Relaxed structures: R-3m PdCoO2(01-15) on Cmcm BaPd(010)

5 cells of PdCoO2(01-15) on 5 of BaPd(010), with [5-501] along [201]; the film is strained by +1.9% and −1.6% in the plane and −0.7% along its normal. The learned potential PET-MAD placed the film on the substrate, for up to three pairs of terminations. DFT then relaxed up to 6 Å on each side of the interface, with the rest of the substrate held and the rest of the film rigid, and the same atoms of each slab alone.

The strained slab of R-3m PdCoO2(01-15) alone (30 Co, 60 O and 30 Pd atoms), relaxed in r2SCAN+rVV10:
120
Lattice="-8.7894 4.611 0 -4.3947 -9.2219 0 0 0 24" pbc="T T F"
Pd -8.449 -5.373 6.526
Pd -5.811 -4.45 6.527
Pd -3.175 -3.528 6.527
Pd -9.328 2.005 6.527
Pd -6.691 2.927 6.526
O -4.476 -8.52 7.25
O -10.628 -2.986 7.25
O -7.991 -2.064 7.25
O -5.354 -1.142 7.25
O -2.718 -0.22 7.25
Co -6.177 -7.864 7.438
Co -3.54 -6.942 7.438
Co -9.693 -1.409 7.438
Co -7.056 -0.487 7.438
Co -4.419 0.435 7.438
O -7.917 -7.105 7.47
O -5.28 -6.183 7.47
O -2.643 -5.261 7.47
O -8.796 0.273 7.47
O -6.159 1.195 7.47
Pd -10.181 -4.516 8.407
Pd -7.545 -3.594 8.407
Pd -4.908 -2.672 8.407
Pd -2.271 -1.749 8.407
Pd -8.424 3.784 8.407
O -6.247 -7.623 9.268
O -3.61 -6.701 9.268
O -9.763 -1.168 9.268
O -7.126 -0.246 9.268
O -4.489 0.676 9.268
Co -7.973 -6.892 9.367
Co -5.336 -5.97 9.367
Co -2.699 -5.048 9.367
Co -8.852 0.485 9.367
Co -6.215 1.408 9.367
O -9.702 -6.152 9.487
O -7.065 -5.23 9.487
O -4.428 -4.308 9.487
O -1.791 -3.386 9.487
O -7.944 2.147 9.487
Pd -11.932 -3.68 10.382
Pd -9.295 -2.758 10.382
Pd -6.658 -1.835 10.382
Pd -4.021 -0.913 10.382
Pd -1.384 0.009 10.382
O -8.01 -6.737 11.255
O -5.373 -5.815 11.255
O -2.737 -4.893 11.255
O -8.889 0.641 11.255
O -6.253 1.563 11.255
Co -9.738 -6.003 11.372
Co -7.101 -5.08 11.372
Co -4.465 -4.158 11.372
Co -1.828 -3.236 11.372
Co -7.981 2.297 11.372
O -11.465 -5.268 11.49
O -8.829 -4.346 11.49
O -6.192 -3.424 11.49
O -3.555 -2.502 11.49
O -0.918 -1.58 11.49
Pd -4.901 -7.409 12.376
Pd -11.054 -1.876 12.376
Pd -8.417 -0.954 12.376
Pd -5.78 -0.032 12.376
Pd -3.143 0.89 12.376
O -9.779 -5.842 13.254
O -7.142 -4.92 13.254
O -4.505 -3.997 13.254
O -1.868 -3.075 13.254
O -8.021 2.458 13.254
Co -11.507 -5.108 13.381
Co -8.87 -4.186 13.381
Co -6.233 -3.264 13.381
Co -3.596 -2.342 13.381
Co -0.96 -1.419 13.381
O -4.439 -8.997 13.491
O -10.592 -3.464 13.491
O -7.955 -2.542 13.491
O -5.318 -1.619 13.491
O -2.682 -0.697 13.491
Pd -6.673 -6.511 14.353
Pd -4.036 -5.589 14.353
Pd -10.188 -0.056 14.353
Pd -7.552 0.866 14.353
Pd -4.915 1.788 14.353
O -11.542 -4.956 15.277
O -8.905 -4.034 15.277
O -6.268 -3.111 15.277
O -3.631 -2.189 15.277
O -0.994 -1.267 15.277
Co -4.48 -8.832 15.396
Co -10.633 -3.299 15.396
Co -7.996 -2.377 15.396
Co -5.359 -1.455 15.396
Co -2.722 -0.533 15.396
O -6.204 -8.106 15.459
O -3.567 -7.183 15.459
O -9.72 -1.65 15.459
O -7.083 -0.728 15.459
O -4.446 0.194 15.459
Pd -8.422 -5.686 16.334
Pd -5.786 -4.763 16.334
Pd -3.149 -3.841 16.334
Pd -9.301 1.692 16.334
Pd -6.665 2.614 16.334
O -4.552 -8.572 17.248
O -10.704 -3.039 17.248
O -8.068 -2.117 17.248
O -5.431 -1.195 17.248
O -2.794 -0.273 17.248
Co -6.279 -7.858 17.265
Co -3.643 -6.936 17.265
Co -9.795 -1.402 17.265
Co -7.158 -0.48 17.265
Co -4.521 0.442 17.265
O -7.981 -7.205 17.479
O -5.344 -6.283 17.479
O -2.707 -5.361 17.479
O -8.859 0.172 17.479
O -6.223 1.095 17.479

The interface (20 Ba, 30 Co, 60 O and 50 Pd atoms), relaxed in r2SCAN+rVV10:
160
Lattice="-8.7894 4.611 0 -4.3947 -9.2219 0 0 0 35.84" pbc="T T F"
Ba -6.592 -8.062 6.952
Ba -10.986 -3.451 6.952
Ba -6.592 -3.451 6.952
Ba -2.197 -3.451 6.952
Ba -6.592 1.16 6.952
Pd -8.793 -5.755 7.932
Pd -4.398 -5.755 7.932
Pd -8.793 -1.143 7.932
Pd -4.398 -1.143 7.932
Pd -8.793 3.467 7.932
Pd -4.391 -8.062 9.433
Pd -8.786 -3.451 9.433
Pd -4.391 -3.451 9.433
Pd -8.786 1.16 9.433
Pd -4.392 1.16 9.433
Ba -10.989 -5.76 10.271
Ba -6.594 -5.76 10.271
Ba -10.989 -1.149 10.271
Ba -6.594 -1.149 10.271
Ba -2.2 -1.149 10.271
Ba -8.691 -3.513 12.518
Ba -4.762 -8.255 12.694
Ba -4.162 -3.244 12.771
Ba -8.714 1.299 12.916
Ba -4.459 1.079 13.241
Pd -10.836 -0.778 13.476
Pd -6.543 -1.069 13.59
Pd -6.726 -6.031 13.741
Pd -6.691 3.288 13.873
Pd -11.092 -3.326 14.062
Pd -2.224 -1.07 14.132
Pd -6.5 -3.555 14.545
Pd -1.7 -3.477 15.431
Pd -6.742 1.054 15.394
Ba -4.26 -5.857 15.595
Pd -6.847 -7.723 15.8
Ba -8.701 -1.518 15.886
Ba -9.197 -5.018 16.321
Ba -8.762 3.762 16.58
Ba -4.368 -2.218 16.791
O -10.483 -1.36 17.848
O -4.281 -6.968 17.914
O -7.862 -0.434 17.901
O -5.208 0.408 17.898
O -2.545 1.289 17.912
Co -9.607 0.323 18.017
Co -6.91 1.152 18.006
Co -6.037 -6.305 18.084
O -5.117 -4.596 18.087
Co -4.253 1.95 18.119
O -5.988 2.811 18.114
O -7.745 -5.571 18.178
Co -3.356 -5.329 18.193
O -2.563 -3.6 18.174
O -8.658 1.933 18.17
Pd -10.002 -2.936 19.015
Pd -12.628 -3.864 19.128
Pd -7.408 -2.005 19.078
Pd -2.089 -0.228 19.097
Pd -4.787 -1.025 19.233
O -9.616 0.409 19.945
O -6.966 1.333 19.934
O -6.074 -6.043 19.953
Co -7.812 -5.324 20.046
O -3.482 -5.096 20.009
Co -5.197 -4.381 20.042
O -4.333 2.251 19.962
Co -6.052 2.98 20.03
O -9.541 -4.571 20.145
Co -2.548 -3.462 20.073
Co -8.687 2.052 20.052
O -6.924 -3.648 20.152
O -4.281 -2.72 20.207
O -1.626 -1.825 20.193
O -7.775 3.715 20.18
Pd -5.617 -7.624 21.079
Pd -11.775 -2.079 21.089
Pd -9.151 -1.164 21.065
Pd -6.537 -0.229 21.096
Pd -3.861 0.691 21.104
O -7.857 -5.155 21.936
O -5.232 -4.236 21.935
O -8.729 2.215 21.948
O -6.091 3.139 21.93
Co -9.583 -4.421 22.048
O -2.583 -3.312 21.962
Co -6.956 -3.498 22.052
Co -4.315 -2.583 22.072
Co -1.668 -1.661 22.069
Co -7.819 3.87 22.06
O -11.308 -3.687 22.18
O -8.681 -2.761 22.179
O -6.048 -1.838 22.186
O -3.398 -0.921 22.19
O -0.76 -0.002 22.183
Pd -7.384 -6.75 23.064
Pd -4.747 -5.827 23.064
Pd -10.9 -0.294 23.064
Pd -8.263 0.628 23.064
Pd -5.626 1.55 23.064
O -9.624 -4.263 23.951
O -6.988 -3.34 23.951
O -4.351 -2.418 23.951
O -1.714 -1.496 23.951
O -7.867 4.037 23.951
Co -11.354 -3.529 24.065
Co -8.717 -2.607 24.065
Co -6.08 -1.685 24.065
Co -3.443 -0.762 24.065
Co -0.806 0.16 24.065
O -4.289 -7.409 24.19
O -10.441 -1.876 24.19
O -7.804 -0.954 24.19
O -5.168 -0.031 24.19
O -2.531 0.891 24.19
Pd -9.156 -5.853 25.053
Pd -6.519 -4.931 25.053
Pd -3.882 -4.009 25.053
Pd -10.034 1.525 25.053
Pd -7.398 2.447 25.053
O -11.389 -3.376 25.949
O -8.753 -2.454 25.949
O -6.116 -1.532 25.949
O -3.479 -0.61 25.949
O -0.842 0.313 25.949
Co -4.33 -7.253 26.076
Co -10.482 -1.72 26.076
Co -7.845 -0.797 26.076
Co -5.208 0.125 26.076
Co -2.572 1.047 26.076
O -6.056 -6.515 26.183
O -3.419 -5.593 26.183
O -9.572 -0.06 26.183
O -6.935 0.862 26.183
O -4.298 1.784 26.183
Pd -10.903 -5.017 27.029
Pd -8.266 -4.095 27.029
Pd -5.629 -3.172 27.029
Pd -2.993 -2.25 27.029
Pd -9.145 3.283 27.029
O -4.386 -7.036 27.972
Co -6.126 -6.274 28.018
Co -3.489 -5.352 28.018
O -10.539 -1.503 27.972
O -7.902 -0.581 27.972
Co -9.642 0.181 28.018
O -5.265 0.341 27.972
Co -7.005 1.103 28.018
O -2.628 1.264 27.972
Co -4.368 2.026 28.018
O -7.828 -5.619 28.217
O -5.191 -4.697 28.217
O -2.554 -3.775 28.217
O -8.707 1.758 28.217
O -6.07 2.68 28.217
Pd -12.625 -4.146 28.915
Pd -9.989 -3.224 28.915
Pd -7.352 -2.302 28.915
Pd -4.715 -1.379 28.915
Pd -2.078 -0.457 28.915

The strained slab of R-3m PdCoO2(01-15) alone (30 Co, 60 O and 30 Pd atoms), relaxed in r2SCAN+rVV10:
120
Lattice="-8.7894 4.611 0 -4.3947 -9.2219 0 0 0 24" pbc="T T F"
O -6.97 -7.83 6.543
O -4.333 -6.908 6.543
O -10.486 -1.374 6.543
O -7.849 -0.452 6.543
O -5.213 0.47 6.543
Co -6.038 -6.249 6.733
Co -3.401 -5.327 6.733
Co -9.553 0.206 6.733
Co -6.917 1.128 6.733
Co -4.28 2.05 6.733
O -7.768 -5.524 6.757
O -5.131 -4.602 6.757
O -2.494 -3.68 6.757
O -8.647 1.853 6.757
O -6.01 2.775 6.757
Pd -12.673 -3.824 7.67
Pd -10.036 -2.901 7.67
Pd -7.399 -1.979 7.67
Pd -4.762 -1.057 7.67
Pd -2.125 -0.135 7.67
O -6.103 -6.028 8.547
O -3.466 -5.106 8.547
O -9.619 0.427 8.547
O -6.982 1.349 8.547
O -4.345 2.271 8.547
Co -7.83 -5.295 8.614
Co -5.193 -4.373 8.614
Co -2.556 -3.451 8.614
Co -8.709 2.082 8.614
Co -6.072 3.005 8.614
O -9.558 -4.555 8.736
O -6.921 -3.633 8.736
O -4.284 -2.711 8.736
O -1.647 -1.789 8.736
O -7.8 3.744 8.736
Pd -5.634 -7.614 9.646
Pd -11.787 -2.08 9.646
Pd -9.15 -1.158 9.646
Pd -6.513 -0.236 9.646
Pd -3.876 0.686 9.646
O -7.868 -5.136 10.518
O -5.231 -4.213 10.518
O -2.594 -3.291 10.518
O -8.747 2.242 10.518
O -6.11 3.164 10.518
Co -9.594 -4.408 10.62
Co -6.957 -3.486 10.62
Co -4.32 -2.564 10.62
Co -1.683 -1.642 10.62
Co -7.836 3.892 10.62
O -11.322 -3.669 10.746
O -8.685 -2.747 10.746
O -6.048 -1.825 10.746
O -3.411 -0.903 10.746
O -0.774 0.02 10.746
Pd -7.396 -6.727 11.627
Pd -4.759 -5.805 11.627
Pd -10.911 -0.271 11.627
Pd -8.274 0.651 11.627
Pd -5.638 1.573 11.627
O -9.636 -4.24 12.514
O -6.999 -3.318 12.514
O -4.362 -2.396 12.514
O -1.725 -1.473 12.514
O -7.878 4.06 12.514
Co -11.365 -3.506 12.629
Co -8.728 -2.584 12.629
Co -6.091 -1.662 12.629
Co -3.454 -0.74 12.629
Co -0.818 0.182 12.629
O -4.3 -7.386 12.754
O -10.453 -1.853 12.754
O -7.816 -0.931 12.754
O -5.179 -0.009 12.754
O -2.542 0.913 12.754
Pd -9.167 -5.83 13.617
Pd -6.53 -4.908 13.617
Pd -3.893 -3.986 13.617
Pd -10.046 1.547 13.617
Pd -7.409 2.47 13.617
O -11.401 -3.353 14.513
O -8.764 -2.431 14.513
O -6.127 -1.509 14.513
O -3.49 -0.587 14.513
O -0.854 0.335 14.513
Co -4.341 -7.23 14.639
Co -10.493 -1.697 14.639
Co -7.857 -0.775 14.639
Co -5.22 0.148 14.639
Co -2.583 1.07 14.639
O -6.068 -6.493 14.747
O -3.431 -5.57 14.747
O -9.583 -0.037 14.747
O -6.947 0.885 14.747
O -4.31 1.807 14.747
Pd -10.914 -4.994 15.592
Pd -8.277 -4.072 15.592
Pd -5.641 -3.15 15.592
Pd -3.004 -2.228 15.592
Pd -9.156 3.306 15.592
O -4.398 -7.013 16.535
O -10.55 -1.48 16.535
O -7.913 -0.558 16.535
O -5.277 0.364 16.535
O -2.64 1.286 16.535
Co -6.137 -6.251 16.581
Co -3.5 -5.329 16.581
Co -9.653 0.204 16.581
Co -7.016 1.126 16.581
Co -4.379 2.048 16.581
O -7.839 -5.597 16.78
O -5.202 -4.674 16.78
O -2.566 -3.752 16.78
O -8.718 1.781 16.78
O -6.081 2.703 16.78
Pd -12.637 -4.123 17.479
Pd -10 -3.201 17.479
Pd -7.363 -2.279 17.479
Pd -4.726 -1.357 17.479
Pd -2.09 -0.435 17.479
